Relaxed surfaces of CuZn2InSe4 (I-42m)

Miller indices refer to the conventional cell with roughly a = 5.8 Å, c = 11.6 Å. A slab's termination, or an adsorbate's site, needn't be the most stable one. Unless it was free, the lattice is the bulk crystal's, which may come from another functional.

A (001) slab with Cu2In2Se8 beyond the crystal's formula (6 Cu, 6 In, 24 Se and 8 Zn atoms), relaxed in r2SCAN+rVV10:
44
Lattice="8.0711 0 0 0 8.0711 0 0 0 28.7263" pbc="T T F"
Se 7.27 1.904 7.218
Se 4.837 2.131 7.218
Se 4.837 5.941 7.274
Se 7.27 6.166 7.274
Cu 7.852 0.022 8.631
Cu 4.255 4.013 8.631
In 4.288 0.022 8.693
In 7.819 4.014 8.693
Se 1.903 0.027 9.834
Se 2.132 4.008 9.834
Se 6.222 0.033 10.405
Se 5.885 4.002 10.405
Zn 2.018 6.053 11.251
Zn 2.018 2.018 11.362
Zn 6.053 6.053 11.657
Zn 6.053 2.018 11.776
Se 0.111 5.909 12.823
Se 3.924 6.198 12.823
Se 3.924 1.918 12.968
Se 0.112 2.117 12.968
Cu 0.042 4.078 14.363
In 3.948 4.123 14.363
In 0.087 7.984 14.363
Cu 3.993 8.029 14.363
Se 6.153 4.147 15.759
Se 5.954 7.959 15.759
Se 1.873 4.147 15.904
Se 2.163 7.96 15.904
Zn 6.053 2.018 16.95
Zn 2.018 2.018 17.069
Zn 6.053 6.053 17.365
Zn 2.018 6.053 17.475
Se 8.038 1.849 18.321
Se 4.069 2.186 18.321
Se 4.063 5.939 18.893
Se 8.044 6.168 18.893
In 4.057 0.252 20.033
In 8.05 3.783 20.033
Cu 8.049 0.219 20.096
Cu 4.058 3.816 20.096
Se 1.906 0.801 21.452
Se 6.167 0.801 21.508
Se 2.13 3.234 21.452
Se 5.94 3.234 21.508

A (001) slab with Cu2In2Se10 beyond the crystal's formula (4 Cu, 4 In, 18 Se and 4 Zn atoms), relaxed in r2SCAN+rVV10:
30
Lattice="5.7071 0 0 0 11.4143 0 0 0 28.5675" pbc="T T F"
Se 2.719 5.709 8.733
Se 1.951 0.903 9.976
Se 3.997 4.175 10.012
Se 1.484 7.272 10.016
Se 3.595 10.479 9.977
Cu 2.714 2.642 11.418
In 5.584 5.731 11.372
Cu 2.813 8.766 11.423
In 5.631 11.397 11.432
Se 1.38 4.143 12.811
Se 4.205 1.544 12.949
Se 4.112 7.306 12.863
Se 1.323 9.829 12.98
Zn 2.702 5.744 14.125
Zn 2.807 11.367 14.2
Zn 5.66 2.901 14.368
Zn 5.555 8.524 14.442
Se 1.352 1.309 15.618
Se 4.177 4.439 15.587
Se 1.258 6.962 15.705
Se 4.234 10.125 15.757
Cu 5.568 0.211 17.149
In 2.778 2.871 17.135
Cu 5.666 5.502 17.145
In 2.731 8.537 17.195
Se 4.804 1.95 18.591
Se 0.741 3.789 18.591
Se 4.338 6.996 18.552
Se 1.143 10.093 18.556
Se 5.572 8.559 19.835

A (001) slab with CuInSe4 beyond the crystal's formula (4 Cu, 4 In, 16 Se and 6 Zn atoms), relaxed in r2SCAN+rVV10:
30
Lattice="5.7071 0 0 0 11.4143 0 0 0 25.7855" pbc="T T F"
Zn 2.941 0.021 8.501
Se 1.286 1.564 8.47
Se 4.502 9.797 8.457
Se 3.799 4.976 8.616
Se 1.845 6.479 8.612
Cu 0.051 11.381 9.858
Cu 5.651 5.738 9.991
In 2.942 8.399 10.036
In 2.75 3.038 10.077
Se 4.358 1.361 11.343
Se 1.366 9.987 11.419
Se 1.174 4.404 11.596
Se 4.453 7.088 11.654
Zn 2.911 11.353 12.751
Zn 5.628 2.781 12.908
Zn 2.774 5.78 12.878
Zn 0.057 8.622 13.034
Se 1.599 1.472 14.132
Se 4.027 4.157 14.189
Se 1.505 7.2 14.442
Se 4.22 9.988 14.366
In 0.089 0.162 15.749
In 5.604 5.522 15.709
Cu 2.798 2.823 15.794
Cu 2.905 8.594 15.928
Se 4.699 2.082 17.174
Se 0.945 3.584 17.169
Se 4.14 6.997 17.316
Zn 0.088 8.54 17.285
Se 1.648 10.178 17.329

A (001) slab (2 Cu, 2 In, 8 Se and 4 Zn atoms), relaxed in r2SCAN+rVV10:
16
Lattice="5.7071 0 0 0 5.7071 0 0 0 25.7855" pbc="T T F"
Zn 0 2.854 8.402
Se 4.145 1.231 8.483
Se 1.563 4.476 8.483
Cu 0 0 9.897
In 2.854 2.854 10.086
Se 1.298 1.328 11.498
Se 4.409 4.379 11.498
Zn 2.854 0 12.866
Zn 0 2.854 12.92
Se 4.151 1.526 14.288
Se 1.556 4.181 14.288
In 0 0 15.7
Cu 2.854 2.854 15.888
Se 1.291 1.623 17.302
Se 4.416 4.085 17.302
Zn 2.854 0 17.383

A (001) slab with Cu2Se4Zn2 beyond the crystal's formula (6 Cu, 4 In, 20 Se and 10 Zn atoms), relaxed in r2SCAN+rVV10:
40
Lattice="5.7071 0 0 0 11.4143 0 0 0 31.5082" pbc="T T F"
Se 4.127 1.602 8.565
Se 1.573 9.818 8.563
Cu 5.704 0.003 8.669
Zn 2.852 0.001 9.838
Zn 5.266 2.497 10.429
Zn 0.438 8.916 10.427
Se 4.1 4.353 11.338
Se 1.614 7.065 11.335
Se 1.519 1.503 11.475
Se 4.184 9.91 11.47
Cu 2.925 2.955 12.841
In 0.003 5.712 12.8
Cu 2.786 8.459 12.849
In 5.706 11.409 12.954
Se 4.164 1.538 14.375
Se 1.508 4.2 14.353
Se 4.215 7.224 14.356
Se 1.533 9.867 14.378
Zn 0.005 2.87 15.743
Zn 2.851 5.724 15.725
Zn 5.705 8.544 15.783
Zn 2.858 11.398 15.765
Se 1.311 1.316 17.133
Se 4.387 4.4 17.13
Se 1.362 7.044 17.153
Se 4.361 10.068 17.155
In 2.852 2.858 18.554
Cu 5.639 5.809 18.659
In 2.857 8.556 18.708
Cu 0.071 11.313 18.667
Se 4.372 1.351 20.033
Se 1.33 4.358 20.038
Se 4.467 7.203 20.173
Se 1.247 9.915 20.17
Zn 2.413 0.357 21.079
Zn 3.292 5.352 21.082
Zn 5.705 2.853 21.67
Cu 2.851 2.851 22.839
Se 1.274 1.252 22.943
Se 4.427 4.45 22.945

A (001) slab with Cu2Se4 beyond the crystal's formula (6 Cu, 4 In, 20 Se and 8 Zn atoms, net moment 1 μB), relaxed in r2SCAN+rVV10:
38
Lattice="5.7071 0 0 0 11.4143 0 0 0 28.7263" pbc="T T F"
Se 0.825 1.928 7.314
Se 4.882 3.779 7.314
In 2.854 2.854 8.789
Cu 0.423 0.482 9.077
Cu 5.284 5.225 9.077
Se 4.276 7.118 9.916
Se 1.431 10.003 9.916
Se 4.289 1.302 10.308
Se 1.418 4.405 10.308
Zn 0 8.561 11.249
Zn 2.998 5.899 11.514
Zn 2.709 11.223 11.514
Zn 0 2.854 11.617
Se 1.485 7.296 12.848
Se 4.222 9.826 12.848
Se 1.52 1.458 12.94
Se 4.187 4.25 12.94
Cu 2.854 2.854 14.363
In 0 5.8 14.363
Cu 2.854 8.561 14.363
In 0 11.322 14.363
Se 4.187 1.458 15.786
Se 1.52 4.25 15.786
Se 4.222 7.296 15.878
Se 1.485 9.826 15.878
Zn 0 2.854 17.109
Zn 2.709 5.899 17.212
Zn 2.998 11.223 17.212
Zn 0 8.561 17.477
Se 1.418 1.302 18.418
Se 4.289 4.405 18.418
Se 1.431 7.118 18.81
Se 4.276 10.003 18.81
Cu 5.284 0.482 19.649
Cu 0.423 5.225 19.649
In 2.854 2.854 19.937
Se 4.882 1.928 21.412
Se 0.825 3.779 21.412
